Relaxed crystal structures

Mg2IrH2 (Cmmm), relaxed in r2SCAN:
{"group": "Cmmm", "cell": {"a": 6.198, "b": 6.767, "c": 2.995}, "sites": [["Mg", "4e", 0.25, 0.25, 0], ["Ir", "2c", 0.5, 0, 0.5], ["H", "4h", 0.2303, 0, 0.5]]}

Mg2IrH5 (I4mm), relaxed in r2SCAN:
{"group": "I4mm", "cell": {"a": 4.561, "c": 6.972}, "sites": [["Mg", "4b", 0, 0.5, 0.25], ["Ir", "2a", 0, 0, 0.0017], ["H", "2a", 0, 0, 0.2415], ["H", "8c", 0.2552, 0.2552, 0.9885]]}

Mg2IrH4 (I4/mmm), relaxed in r2SCAN:
{"group": "I4/mmm", "cell": {"a": 4.561, "c": 6.657}, "sites": [["Mg", "4d", 0, 0.5, 0.25], ["Ir", "2a", 0, 0, 0], ["H", "8h", 0.2563, 0.2563, 0]]}

Mg2IrH4 (C2/m), relaxed in r2SCAN:
{"group": "I2/m", "cell": {"a": 4.568, "b": 4.557, "c": 6.723, "beta": 91.95}, "sites": [["Mg", "4i", 0.4938, 0, 0.2493], ["Ir", "2a", 0, 0, 0], ["H", "8j", 0.2515, 0.2544, 0.9662]]}

Mg2IrH4 (Imm2), relaxed in r2SCAN:
{"group": "Imm2", "cell": {"a": 4.652, "b": 6.602, "c": 4.629}, "sites": [["Mg", "4d", 0, 0.2482, 0.5], ["Ir", "2a", 0, 0, 0.0093], ["H", "4d", 0, 0.2498, 0.9873], ["H", "4c", 0.2579, 0, 0.2484]]}

Mg2IrH3 (Fmm2), relaxed in r2SCAN:
{"group": "Fmm2", "cell": {"a": 6.201, "b": 6.468, "c": 6.726}, "sites": [["Mg", "8b", 0.25, 0.25, 0.25], ["Ir", "4a", 0, 0, 0.0049], ["H", "4a", 0, 0, 0.2495], ["H", "8c", 0, 0.2557, 0.9953]]}

Mg2IrH3 (P4/mmm), relaxed in r2SCAN:
{"group": "P4/mmm", "cell": {"a": 4.563, "c": 6.445}, "sites": [["Ir", "1a", 0, 0, 0], ["Ir", "1d", 0.5, 0.5, 0.5], ["Mg", "4i", 0, 0.5, 0.2625], ["H", "4j", 0.2547, 0.2547, 0], ["H", "2h", 0.5, 0.5, 0.2448]]}

Mg2IrH3 (Cmmm), relaxed in r2SCAN:
{"group": "Cmmm", "cell": {"a": 6.41, "b": 6.469, "c": 6.436}, "sites": [["Ir", "2a", 0, 0, 0], ["Ir", "2c", 0.5, 0, 0.5], ["Mg", "8m", 0.25, 0.25, 0.2595], ["H", "4g", 0.258, 0, 0], ["H", "4i", 0, 0.2555, 0], ["H", "4h", 0.2418, 0, 0.5]]}

Mg3Ir2H5 (Cm), relaxed in r2SCAN:
{"group": "Cm", "cell": {"a": 7.891, "b": 4.563, "c": 5.551, "beta": 90.56}, "sites": [["Mg", "2a", 0, 0, 0], ["Mg", "2a", 0.3364, 0, 0.6843], ["Mg", "2a", 0.6704, 0, 0.3452], ["Ir", "2a", 0.327, 0, 0.1708], ["Ir", "2a", 0.6712, 0, 0.8578], ["H", "2a", 0.1621, 0, 0.3363], ["H", "4b", 0.4142, 0.2539, 0.3405], ["H", "4b", 0.5948, 0.252, 0.678]]}

Mg3Ir2H3 (P3m1), relaxed in r2SCAN:
{"group": "P3m1", "cell": {"a": 4.503, "c": 5.47}, "sites": [["Mg", "1a", 0, 0, 0], ["Mg", "1b", "1/3", "2/3", 0.695], ["Mg", "1c", "2/3", "1/3", 0.3853], ["Ir", "1b", "1/3", "2/3", 0.1864], ["Ir", "1c", "2/3", "1/3", 0.8896], ["H", "3d", 0.1637, 0.8363, 0.358]]}

Mg3Ir2H6 (P-3m1), relaxed in r2SCAN:
{"group": "P-3m1", "cell": {"a": 4.61, "c": 5.523}, "sites": [["Mg", "1a", 0, 0, 0], ["Mg", "2d", "1/3", "2/3", 0.6756], ["Ir", "2d", "1/3", "2/3", 0.1587], ["H", "6i", 0.1652, 0.8348, 0.3258]]}

Mg2IrH3 (Fmmm), relaxed in PBEsol:
{"group": "Fmmm", "cell": {"a": 6.283, "b": 6.768, "c": 12.404}, "sites": [["Mg", "8e", 0.25, 0.25, 0], ["Mg", "8f", 0.25, 0.25, 0.25], ["Ir", "8i", 0, 0, 0.1165], ["H", "8i", 0, 0, 0.2488], ["H", "16n", 0.2659, 0, 0.1159]]}

Mg3Ir2H4 (Cmmm), relaxed in PBEsol:
{"group": "Cmmm", "cell": {"a": 13.656, "b": 4.54, "c": 3.112}, "sites": [["Mg", "2c", 0.5, 0, 0.5], ["Mg", "4h", 0.1764, 0, 0.5], ["Ir", "4g", 0.3344, 0, 0], ["H", "8p", 0.4176, 0.2651, 0]]}

Mg3Ir2H7 (C2/m), relaxed in PBEsol:
{"group": "C2/m", "cell": {"a": 8.172, "b": 4.618, "c": 5.617, "beta": 91.99}, "sites": [["Mg", "2a", 0, 0, 0], ["Mg", "4i", 0.3323, 0, 0.671], ["Ir", "4i", 0.3176, 0, 0.168], ["H", "2b", 0, 0.5, 0], ["H", "4i", 0.1464, 0, 0.3221], ["H", "8j", 0.4047, 0.254, 0.3354]]}

Mg2IrH3 (I-42m), relaxed in PBEsol:
{"group": "I-42m", "cell": {"a": 4.585, "c": 12.571}, "sites": [["Mg", "4c", 0, 0.5, 0], ["Mg", "4d", 0, 0.5, 0.25], ["Ir", "4e", 0, 0, 0.1183], ["H", "4e", 0, 0, 0.2488], ["H", "8i", 0.2584, 0.2584, 0.119]]}

Mg2IrH2 (Cmcm), relaxed in PBEsol:
{"group": "Cmcm", "cell": {"a": 7.284, "b": 7.732, "c": 4.612}, "sites": [["Mg", "8g", 0.2899, 0.3583, 0.25], ["Ir", "4c", 0, 0.1383, 0.25], ["H", "8f", 0, 0.2955, 0.4905]]}

Mg3IrH4 (C2/m), relaxed in r2SCAN:
{"group": "C2/m", "cell": {"a": 8.326, "b": 4.728, "c": 5.454, "beta": 113.87}, "sites": [["Ir", "2a", 0, 0, 0], ["Mg", "2c", 0, 0, 0.5], ["Mg", "4i", 0.366, 0, 0.1399], ["H", "8j", 0.139, 0.2409, 0.1952]]}

Mg2IrH4 (C2/m), relaxed in r2SCAN:
{"group": "I2/m", "cell": {"a": 4.563, "b": 6.459, "c": 4.748, "beta": 92.45}, "sites": [["Mg", "4h", 0.5, 0.2457, 0], ["Ir", "2a", 0, 0, 0], ["H", "4g", 0, 0.256, 0], ["H", "4i", 0.2062, 0, 0.2946]]}
